Relaxed structures from a DFT study of the aqueous equilibrium [Ce(OH)2(H2O)5]⁺ ⇌ [Ce(OH)3(H2O)3] + H2O + H⁺

They can include metastable forms and fragments. Learned potentials proposed many of the starting structures.

A dissolved species (1 Ce, 7 H and 5 O atoms, doublet), relaxed in B3LYP-D4 in a continuum of water:
13
pbc="F F F"
Ce -0.134 0.173 -0.473
O -1.632 -1.228 -1.374
O 1.742 -0.507 -1.578
O -0.798 2.152 -1.383
O -0.955 -0.721 1.897
O 1.616 1.08 1.337
H -2.244 -1.879 -1.733
H 1.781 -0.683 -2.529
H -1.315 2.336 -2.179
H -1.573 -1.469 1.859
H -0.26 -1.001 2.514
H 1.32 1.157 2.258
H 2.452 0.589 1.383

A dissolved species (1 Ce, 13 H and 8 O atoms, doublet), relaxed in B3LYP-D4 in a continuum of water:
22
pbc="F F F"
Ce 0.135 -0.187 0.118
O 0.612 -2.809 -0.322
O -0.529 -1.738 1.816
O 2.35 0.335 0.576
O -2.239 0.26 1.534
O -0.802 2.157 -0.884
O 1.259 -0.301 -2.455
O -1.275 -0.271 -1.824
O 0.725 1.766 2.047
H -2.132 0.963 2.193
H 3.028 0.516 -0.09
H -0.005 -3.207 -0.955
H 0.272 -0.33 -2.582
H 0.005 -1.765 2.624
H -0.15 2.636 -1.419
H -1.983 -0.92 -1.933
H 0.51 2.648 1.709
H -1.813 -0.544 1.936
H 1.586 1.519 1.619
H -1.234 1.519 -1.503
H 1.534 0.576 -2.762
H 0.145 -2.822 0.554

A dissolved species (1 Ce, 11 H and 7 O atoms, doublet), relaxed in B3LYP-D4 in a continuum of water:
19
pbc="F F F"
Ce 0.228 -0.518 0.604
O 0.977 -1.985 -1.472
O -0.157 -2.092 2.152
O 2.471 -0.009 0.951
O -2.173 0.743 0.719
O 0.241 1.265 -1.553
O -1.4 -0.801 -1.3
O 0.773 1.714 2.064
H -2.2 0.296 -0.17
H 3.084 0.21 0.235
H 1.63 -1.549 -2.042
H -0.958 -2.602 2.336
H -0.523 0.709 -1.83
H -2.078 -1.473 -1.456
H 0.602 2.537 1.581
H -2.132 1.693 0.532
H 1.668 1.411 1.767
H -0.139 2.127 -1.328
H 0.088 -1.676 -1.791

A dissolved species (1 Ce, 5 H and 4 O atoms, doublet), relaxed in B3LYP-D4 in a continuum of water:
10
pbc="F F F"
Ce -0.206 0.104 -0.052
O -1.77 -1.278 0.825
O -1.23 2.097 -0.434
O 1.038 0.717 1.731
O 1.678 -0.878 -1.62
H 1.631 -1.827 -1.819
H -2.64 -1.012 1.157
H -1.867 2.234 -1.15
H 0.783 0.58 2.654
H 2.581 -0.737 -1.291

A dissolved species (1 Ce, 9 H and 6 O atoms, doublet), relaxed in B3LYP-D4 in a continuum of water:
16
pbc="F F F"
Ce 0.031 -0.206 0.745
O 1.052 1.426 -1.133
O 0.396 -1.819 -1.39
O -1.014 -1.968 1.772
O -2.021 0.375 -0.878
O 2.141 -0.367 1.504
O -0.788 1.532 2.003
H 0.41 2.059 -1.492
H 3.05 -0.337 1.821
H -2.377 1.273 -0.796
H -0.361 2.382 2.178
H -0.652 -2.782 2.145
H 0.553 -1.357 -2.229
H -0.341 -2.423 -1.573
H 1.803 1.968 -0.846
H -1.884 0.244 -1.83

A dissolved species (1 Ce, 9 H and 6 O atoms, doublet), relaxed in B3LYP-D4 in a continuum of water:
16
pbc="F F F"
Ce -0.514 -0.492 -0.395
O 2.001 0.42 -0.629
O -2.35 -1.321 0.689
O 0.316 -0.047 2.13
O -0.604 2.154 0.029
O 0.521 -2.433 -1.034
O -1.47 0.172 -2.369
H -2.332 0.591 -2.499
H -0.032 -0.657 2.799
H 1.214 -2.584 -1.691
H 2.715 -0.191 -0.389
H -0.469 2.699 -0.762
H -2.463 -2.036 1.33
H 1.278 -0.059 2.257
H -0.022 2.537 0.703
H 2.211 1.247 -0.169

A dissolved species (1 Ce, 9 H and 6 O atoms, doublet), relaxed in B3LYP-D4 in a continuum of water:
16
pbc="F F F"
Ce -0.061 -0.734 0.016
O -1.552 -0.477 -1.764
O 2.294 0.103 0.849
O 0.436 -2.9 -0.022
O -1.434 -0.515 1.861
O 0.65 0.922 -2.167
O -0.585 1.853 1.061
H -2.452 -0.149 -1.632
H -1.279 2.327 0.579
H 2.434 1.063 0.818
H 0.593 1.856 -1.916
H -1.373 -1.047 2.667
H 0.6 -3.844 -0.123
H -0.291 0.624 -2.292
H -1.063 1.199 1.634
H 3.082 -0.28 0.432

A dissolved species (1 Ce, 7 H and 5 O atoms, doublet), relaxed in B3LYP-D4 in a continuum of water:
13
pbc="F F F"
Ce 0.28 -0.103 -0.07
O 2.514 -0.337 -0.466
O -0.389 0.516 -2.533
O -0.848 -2.088 -0.322
O -0.342 2.015 0.513
O 0.43 -0.605 2.512
H 3.117 0.418 -0.4
H -0.821 1.378 -2.644
H -0.973 -0.119 -2.977
H -1.799 -2.232 -0.218
H -1.218 2.37 0.72
H -0.11 -1.354 2.813
H 0.159 0.141 3.071

A dissolved species (1 Ce, 13 H and 8 O atoms, doublet), relaxed in B3LYP-D4 in a continuum of water:
22
pbc="F F F"
Ce 0.068 0.342 0.021
O -1.48 -1.639 -1.144
O 0.642 2.499 -0.477
O -2.119 0.64 1.632
O 0.563 -2.091 1.411
O 0.377 0.332 2.409
O 0.973 -0.938 -1.838
O -1.664 1.747 -1.571
O 2.724 -0.119 -0.029
H 1.032 0.881 2.862
H -1.381 0.568 2.291
H 1.047 -0.478 -2.687
H 0.57 -1.357 2.083
H 1.527 2.843 -0.658
H -0.634 -1.601 -1.671
H 2.982 -0.811 0.6
H -0.902 2.369 -1.506
H -0.257 -2.581 1.574
H -2.654 -0.16 1.751
H -1.658 1.429 -2.487
H -2.164 -1.275 -1.727
H 2.41 -0.601 -0.84

A dissolved species (1 Ce, 11 H and 7 O atoms, doublet), relaxed in B3LYP-D4 in a continuum of water:
19
pbc="F F F"
Ce -0.511 -0.567 -0.139
O 1.106 -2.354 1.13
O -0.971 -1.003 2.096
O 0.034 1.428 -1.566
O -1.805 -1.877 -1.385
O 1.212 1.321 0.856
O -2.082 1.57 0.003
O 1.731 -0.621 -1.672
H 1.374 0.293 -1.837
H -2.433 -2.576 -1.603
H -0.251 1.575 -2.479
H 0.848 1.87 1.567
H -1.015 -0.347 2.805
H -1.965 2.089 0.814
H 1.992 -2.002 1.312
H 1.042 1.82 0.03
H 0.529 -2.009 1.857
H 2.544 -0.494 -1.16
H -1.378 1.886 -0.628

A dissolved species (1 Ce, 7 H and 5 O atoms, doublet), relaxed in B3LYP-D4 in a continuum of water:
13
pbc="F F F"
Ce 0.027 0.026 0.009
O -0.859 -1.884 -0.881
O 2.296 0.056 0.232
O -0.173 -0.887 2.471
O 0.315 0.918 -2.453
O -1.271 1.807 0.651
H 0.681 1.814 -2.536
H -1.081 -1.044 2.777
H -2.232 1.859 0.553
H 2.801 0.774 0.64
H -0.315 -2.649 -1.119
H -0.488 0.924 -2.998
H 0.299 -1.715 2.653

A dissolved species (1 Ce, 7 H and 5 O atoms, doublet), relaxed in B3LYP-D4 in a continuum of water:
13
pbc="F F F"
Ce -0.222 -0.033 -0.435
O 1.294 -1.739 0.037
O -2.039 -1.142 -1.098
O 0.457 1.02 -2.318
O 1.782 0.416 1.494
O -1.473 1.413 1.359
H 1.824 -2.208 -0.624
H -2.699 -1.832 -1.233
H 0.071 0.916 -3.199
H 2.477 1.003 1.158
H 1.962 -0.469 1.081
H -1.043 1.488 2.226
H -2.392 1.167 1.551

A dissolved species (1 Ce, 7 H and 5 O atoms, doublet), relaxed in B3LYP-D4 in a continuum of water:
13
pbc="F F F"
Ce 0.07 0.037 -0.001
O -0.737 -2.095 0.046
O 2.299 0.415 -0.395
O -0.378 0.029 -2.606
O -1.444 1.713 0.362
O 0.558 0.036 2.593
H -0.227 0.873 -3.062
H -2.396 1.559 0.439
H -0.216 -0.141 3.152
H 2.727 1.282 -0.437
H -0.2 -2.881 -0.128
H -1.284 -0.225 -2.848
H 1.228 -0.603 2.885

A dissolved species (1 Ce, 7 H and 5 O atoms, doublet), relaxed in B3LYP-D4 in a continuum of water:
13
pbc="F F F"
Ce -0.108 0.121 -0.475
O -1.667 -1.21 -1.385
O 1.747 -0.578 -1.606
O -0.712 2.13 -1.358
O -0.972 -0.709 1.899
O 1.542 1.109 1.37
H -2.308 -1.833 -1.743
H 1.818 -0.694 -2.564
H -1.345 2.282 -2.074
H -1.58 -1.465 1.883
H -0.3 -0.94 2.56
H 1.398 0.818 2.285
H 2.488 0.968 1.209

A dissolved species with 12 outer waters (1 Ce, 33 H and 18 O atoms, doublet), relaxed in B3LYP-D4 in a continuum of water:
52
pbc="F F F"
Ce -0.298 0.138 1.416
O 0.914 1.648 -0.406
O -0.195 -2.011 -0.209
O -1.439 -1.27 2.875
O -2.005 0.59 -0.629
O 1.832 0.101 2.303
O -1.082 2.086 2.415
H 0.391 2.451 -0.637
H 2.42 0.816 2.013
H -2.457 1.39 -0.253
H -0.499 2.815 2.67
H -1.142 -2.165 3.094
H 0.288 -1.62 -0.976
H -1.122 -2.158 -0.503
H 1.834 1.92 -0.169
H -1.662 0.872 -1.505
O -3.895 -1.319 1.87
H -3.732 -1.634 0.958
H -2.976 -1.314 2.285
O 3.262 -2.006 1.563
H 2.7 -1.238 1.895
H 2.62 -2.729 1.388
O -2.921 -1.931 -0.742
H -2.734 -0.96 -0.811
H -3.382 -2.177 -1.558
O 1.342 -0.56 -1.948
H 1.229 -0.458 -2.905
H 1.119 0.317 -1.545
O -2.963 2.75 0.7
H -3.77 2.299 1.039
H -2.262 2.569 1.405
O 3.538 1.869 0.29
H 3.756 0.981 -0.093
H 4.135 2.494 -0.147
O 6.051 -1.518 -2.124
H 6.032 -2.486 -2.125
H 5.244 -1.251 -1.618
O -0.866 3.645 -1.179
H -1.629 3.483 -0.591
H -1.046 3.082 -1.96
O 1.277 -3.937 1.044
H 1.536 -4.616 0.403
H 0.697 -3.315 0.54
O 3.848 -0.674 -0.722
H 3.663 -1.225 0.087
H 3.014 -0.706 -1.243
O -5.004 1.17 1.739
H -5.804 1.07 1.203
H -4.602 0.26 1.774
O -1.162 1.596 -3.087
H -0.31 1.303 -3.447
H -1.781 1.561 -3.833

A dissolved species with 12 outer waters (1 Ce, 33 H and 18 O atoms, doublet), relaxed in B3LYP-D4 in a continuum of water:
52
pbc="F F F"
Ce -0.493 0.377 1.576
O 0.321 1.743 -0.547
O -0.784 -1.518 -0.254
O -1.493 -1.202 2.975
O -2.751 1.073 0.417
O 1.788 0.227 2.006
O -0.78 2.318 2.824
H -0.428 2.203 -0.993
H 2.389 0.959 1.803
H -2.571 1.655 -0.357
H -1.597 2.836 2.84
H -1.557 -1.079 3.933
H -0.263 -1.218 -1.041
H -1.733 -1.558 -0.512
H 1.008 2.423 -0.322
H -3.141 0.248 0.049
O 0.84 -0.42 -2.13
H 0.783 0.418 -1.608
H 1.739 -0.796 -1.949
O -2.396 1.265 -4.003
H -2.676 1.799 -4.761
H -1.548 0.835 -4.286
O 2.244 3.462 0.264
H 1.95 3.658 1.195
H 2.271 4.32 -0.184
O -3.512 -1.46 -0.387
H -4.186 -1.812 -0.986
H -3.603 -1.952 0.477
O -1.977 2.641 -1.72
H -2.143 2.195 -2.594
H -2.245 3.565 -1.83
O 0.427 -3.624 0.989
H 0.525 -4.359 0.367
H -0.082 -2.935 0.496
O 3.275 -1.476 -1.484
H 3.111 -1.731 -0.535
H 3.471 -2.307 -1.941
O 2.731 -2.043 1.103
H 1.952 -2.647 1.094
H 2.381 -1.159 1.458
O 1.383 3.783 2.802
H 1.15 4.689 3.052
H 0.513 3.259 2.834
O -3.479 -2.595 2.036
H -2.696 -2.079 2.438
H -3.189 -3.519 2.009
O -0.059 0.007 -4.639
H 0.568 0.583 -5.101
H 0.344 -0.151 -3.744
O 4.731 -3.027 2.685
H 5.471 -3.2 2.085
H 4.012 -2.675 2.101

A dissolved species with 12 outer waters (1 Ce, 33 H and 18 O atoms, doublet), relaxed in B3LYP-D4 in a continuum of water:
52
pbc="F F F"
Ce -0.73 -0.39 0.55
O 0.256 0.974 -1.596
O -0.644 -2.079 -1.551
O -1.222 -1.711 2.276
O -3.136 0.141 -0.332
O 1.638 -0.652 0.676
O -0.889 1.75 1.428
H 0.641 1.841 -1.301
H 2.006 -1.117 1.451
H -3.114 1.116 -0.463
H -1.36 1.872 2.274
H -1.401 -2.244 3.058
H -0.8 -1.534 -2.355
H 0.315 -2.315 -1.562
H 1.033 0.44 -1.83
H -3.436 -0.259 -1.186
O 2.069 -2.403 -1.187
H 1.944 -1.669 -0.486
H 2.591 -2.003 -1.899
O 3.206 -2.069 2.744
H 3.457 -2.679 2.015
H 3.822 -1.306 2.672
O -4.169 3.753 1.896
H -4.091 4.713 2.003
H -3.634 3.538 1.09
O 3.668 -3.818 0.583
H 4.579 -3.832 0.254
H 3.147 -3.368 -0.126
O -2.959 -3.549 -1.646
H -2.894 -4.293 -2.263
H -2.046 -3.182 -1.586
O 3.318 1.271 0.351
H 2.643 0.501 0.443
H 3.859 1.043 -0.42
O -2.68 2.293 3.735
H -3.228 2.865 3.144
H -2.284 2.904 4.373
O -1.282 -0.209 -3.538
H -0.795 0.438 -2.978
H -0.87 -0.171 -4.414
O -3.798 -1.088 -2.697
H -3.596 -2.007 -2.406
H -2.971 -0.784 -3.128
O -2.612 2.853 -0.148
H -2.188 3.415 -0.813
H -1.862 2.479 0.444
O 1.542 3.14 -0.597
H 1.986 3.7 -1.252
H 2.254 2.558 -0.228
O 4.743 0.28 2.524
H 5.667 0.153 2.261
H 4.309 0.699 1.74

A dissolved species with 12 outer waters (1 Ce, 33 H and 18 O atoms, doublet), relaxed in B3LYP-D4 in a continuum of water:
52
pbc="F F F"
Ce -0.002 -1.015 0.113
O 0.907 0.853 -1.632
O 0.701 -2.597 -1.856
O -0.98 -2.682 1.367
O -2.131 -0.493 -1.225
O 2.284 -1.109 0.816
O -0.402 0.821 1.506
H 0.406 1.701 -1.561
H 2.809 -1.82 0.42
H -2.417 0.455 -1.185
H 0.069 1.631 1.249
H -0.996 -2.843 2.32
H 0.833 -2.025 -2.645
H -0.08 -3.158 -2.084
H 1.786 1.052 -1.23
H -2.128 -0.762 -2.176
O -0.327 3.252 -1.082
H -0.163 4.021 -1.649
H 0.261 3.364 -0.292
O 3.087 1.22 -0.02
H 2.875 0.291 0.336
H 4.031 1.234 -0.233
O 2.746 -1.051 3.41
H 3.6 -0.612 3.532
H 2.606 -1.085 2.411
O 1.477 3.262 0.935
H 1.47 3.271 1.922
H 2.126 2.569 0.672
O 1.401 3.205 3.699
H 1.157 2.256 3.878
H 2.27 3.326 4.108
O 0.736 -0.665 -3.851
H 0.865 0.014 -3.141
H 1.388 -0.474 -4.542
O 0.594 0.624 3.968
H 0.179 0.646 3.054
H 1.378 0.038 3.853
O -1.947 -1.482 -3.789
H -1.019 -1.205 -3.951
H -1.875 -2.396 -3.437
O -2.911 1.507 1.84
H -1.933 1.254 1.767
H -2.939 2.249 2.462
O -2.86 2.111 -0.85
H -2.98 1.989 0.123
H -2.001 2.581 -0.929
O -1.632 -3.917 -2.455
H -2.118 -3.949 -1.583
H -1.658 -4.816 -2.815
O -2.814 -3.895 -0.046
H -3.593 -3.321 -0.049
H -2.138 -3.427 0.548

A dissolved species with 12 outer waters (1 Ce, 37 H and 20 O atoms, doublet), relaxed in B3LYP-D4 in a continuum of water:
58
pbc="F F F"
Ce 0.897 -0.798 -0.758
O 1.885 1.341 -2.284
O 0.725 -2.268 -2.892
O -0.255 -2.371 0.568
O -1.719 -0.304 -1.301
O 2.942 -1.381 -0.086
O 0.89 1.4 0.259
H 1.574 1.739 -1.436
H 3.497 -1.03 0.631
H -2.064 -0.438 -0.393
H 0.15 2.02 0.188
H 0.272 -2.81 1.263
H 0.082 -1.778 -3.46
H 0.208 -3.024 -2.515
H 2.867 1.437 -2.237
H -1.869 0.652 -1.491
O -1.989 -0.637 1.493
H -1.392 -1.407 1.226
H -2.862 -0.979 1.788
O 0.232 0.588 2.744
H 0.538 0.912 1.85
H -0.61 0.135 2.53
O -5.07 1.462 1.299
H -4.143 1.783 1.162
H -5.454 2.068 1.951
O 1.416 -3.543 2.637
H 0.891 -4 3.311
H 1.677 -2.687 3.056
O 4.523 1.673 -1.594
H 4.193 1.922 -0.695
H 4.959 2.469 -1.934
O 4.338 -0.058 2.217
H 3.594 -0.39 2.767
H 3.999 0.768 1.806
O -0.679 -4.11 -1.395
H -0.58 -3.489 -0.606
H -1.627 -4.126 -1.592
O -1.242 -0.732 -4.089
H -0.865 0.174 -4.152
H -1.663 -0.738 -3.208
O -2.417 2.106 0.951
H -2.207 2.261 0.01
H -2.136 1.181 1.12
O 2.128 -1.073 3.618
H 2.172 -0.992 4.583
H 1.393 -0.459 3.329
O 3.338 2.153 0.846
H 2.367 1.955 0.654
H 3.362 3.034 1.246
O -0.185 1.855 -3.919
H 0.678 1.736 -3.446
H -0.015 2.468 -4.65
O -1.97 2.383 -1.898
H -1.333 2.317 -2.652
H -2.82 2.617 -2.301
O -4.623 -1.09 2.255
H -5.127 -1.707 1.705
H -4.868 -0.19 1.922

A dissolved species with 12 outer waters (1 Ce, 37 H and 20 O atoms, doublet), relaxed in B3LYP-D4 in a continuum of water:
58
pbc="F F F"
Ce 0.85 -0.295 -0.329
O 2.044 2.53 -2.738
O 1.235 -1.707 -2.498
O -0.387 -2.112 0.601
O -1.51 -0.337 -1.697
O 3.123 -0.292 -0.21
O 0.624 2.063 -0.534
H 1.56 2.383 -1.872
H 3.695 -0.843 0.355
H -2.096 -1.057 -1.419
H -0.256 2.378 -0.792
H 0.075 -2.624 1.293
H 0.723 -1.28 -3.221
H 0.711 -2.515 -2.267
H 2.709 1.805 -2.772
H -1.289 -0.506 -2.646
O -1.775 -0.388 2.076
H -1.39 -1.125 1.515
H -2.65 -0.682 2.416
O 0.86 0.321 2.261
H 1.004 1.305 2.272
H -0.087 0.175 2.479
O 1.058 -3.643 2.646
H 0.455 -3.899 3.36
H 1.589 -2.9 3.018
O -0.366 2.264 -4.013
H -0.972 2.393 -3.254
H 0.542 2.366 -3.626
O -5.099 1.485 1.724
H -4.184 1.798 1.496
H -5.456 2.159 2.322
O 4.654 -1.901 1.715
H 5.427 -1.397 2.009
H 3.96 -1.716 2.391
O -2.181 2.284 -1.711
H -2.103 1.298 -1.736
H -3.066 2.489 -2.046
O -0.51 -0.409 -4.217
H -0.46 0.586 -4.262
H -0.928 -0.709 -5.037
O -2.507 2.106 1.148
H -2.382 2.206 0.181
H -2.153 1.211 1.373
O -0.296 -3.738 -1.463
H -0.404 -3.144 -0.649
H -1.177 -3.794 -1.862
O 1.262 2.954 1.833
H 0.993 2.702 0.886
H 0.555 3.531 2.158
O -4.383 -0.903 2.894
H -4.723 -0.041 2.544
H -4.516 -0.857 3.852
O 2.536 -1.443 3.422
H 2.678 -1.247 4.36
H 1.947 -0.724 3.075
O 3.928 0.45 -2.602
H 4.812 0.839 -2.534
H 3.699 0.142 -1.667

A dissolved species with 12 outer waters (1 Ce, 37 H and 20 O atoms, doublet), relaxed in B3LYP-D4 in a continuum of water:
58
pbc="F F F"
Ce 0.22 -0.341 0.482
O 0.315 1.622 -1.297
O 0.506 -1.395 -2.002
O -0.132 -2.728 0.765
O -2.245 0.044 -0.691
O 2.464 -0.444 0.514
O 0.438 1.426 2.107
H 0.01 1.397 -2.188
H 3.074 0.314 0.55
H -2.606 -0.827 -0.385
H -0.01 1.247 2.946
H -0.274 -3.029 1.675
H -0.175 -1.016 -2.598
H 0.262 -2.35 -1.94
H 1.14 2.16 -1.41
H -2.681 0.72 -0.128
O -2.817 -2.5 0.13
H -1.858 -2.657 0.338
H -2.932 -2.834 -0.785
O -1.881 -0.506 2.284
H -2.352 0.34 2.104
H -2.471 -1.197 1.943
O 4.188 1.99 0.573
H 3.745 2.391 -0.203
H 3.664 2.349 1.33
O 2.501 3.044 2.497
H 1.726 2.41 2.391
H 2.23 3.823 1.972
O -0.051 -1.299 4.226
H -0.541 -1.624 4.995
H -0.743 -0.995 3.599
O -1.846 -0.572 -3.268
H -2.111 -0.149 -2.413
H -2.128 0.027 -3.975
O 2.34 -3.775 0.384
H 2.185 -4.725 0.285
H 1.431 -3.383 0.534
O -0.8 3.264 0.739
H -0.646 2.859 -0.139
H -0.326 2.596 1.346
O -3.047 1.817 1.287
H -3.865 2.3 1.476
H -2.343 2.496 1.126
O -0.295 -4.018 -1.613
H -1.197 -3.859 -1.959
H -0.315 -3.709 -0.671
O 1.407 4.875 0.557
H 1.233 5.824 0.476
H 0.522 4.435 0.635
O 2.501 3.234 -1.338
H 2.16 3.95 -0.745
H 2.755 3.671 -2.165
O -2.771 -3.111 -2.614
H -3.418 -3.508 -3.216
H -2.535 -2.235 -2.999
O 3.13 -2.67 -2.072
H 2.369 -2.084 -2.243
H 2.897 -3.085 -1.21

A dissolved species with 12 outer waters (1 Ce, 37 H and 20 O atoms, doublet), relaxed in B3LYP-D4 in a continuum of water:
58
pbc="F F F"
Ce 0.251 -0.428 0.081
O 1.311 0.534 -2.364
O 0.293 -2.486 -1.524
O -1.466 -1.652 1.169
O -1.914 0.214 -1.403
O 2.333 -1.142 0.765
O 0.544 1.947 -0.29
H 1.107 1.324 -1.796
H 2.447 -1.598 1.611
H -2.185 1.059 -0.968
H -0.301 2.41 -0.175
H -1.102 -2.085 1.959
H -0.329 -2.513 -2.295
H 0.144 -3.314 -1.043
H 2.295 0.493 -2.454
H -1.627 0.432 -2.316
O -2.779 0.453 2.16
H -2.298 -0.351 1.796
H -3.723 0.18 2.131
O 0.177 0.454 2.571
H 0.828 1.135 2.891
H -0.711 0.798 2.768
O 2.048 2.222 3.358
H 2.302 2.604 2.477
H 1.694 2.965 3.87
O -1.41 -2.389 -3.657
H -1.199 -2.951 -4.418
H -1.202 -1.463 -3.936
O -3.734 -1.725 -2.167
H -3.211 -0.956 -1.841
H -3.09 -2.171 -2.753
O 0.37 -2.113 3.645
H 0.328 -1.175 3.35
H -0.066 -2.121 4.51
O 6.457 0.369 1.696
H 7.171 0.445 1.047
H 5.626 0.491 1.17
O -5.305 -0.736 1.793
H -4.838 -1.445 1.272
H -5.855 -0.27 1.146
O -3.837 -2.625 0.485
H -2.924 -2.304 0.761
H -3.869 -2.426 -0.477
O -0.803 0.245 -3.95
H -0.851 0.841 -4.711
H 0.084 0.389 -3.525
O -2.461 2.328 0.23
H -2.613 1.693 0.983
H -3.286 2.828 0.143
O 4.146 0.681 0.269
H 3.466 -0.032 0.507
H 3.69 1.534 0.462
O 2.623 2.927 0.828
H 1.76 2.615 0.362
H 2.814 3.82 0.507
O 4.043 0.379 -2.421
H 4.162 0.526 -1.443
H 4.476 1.133 -2.847
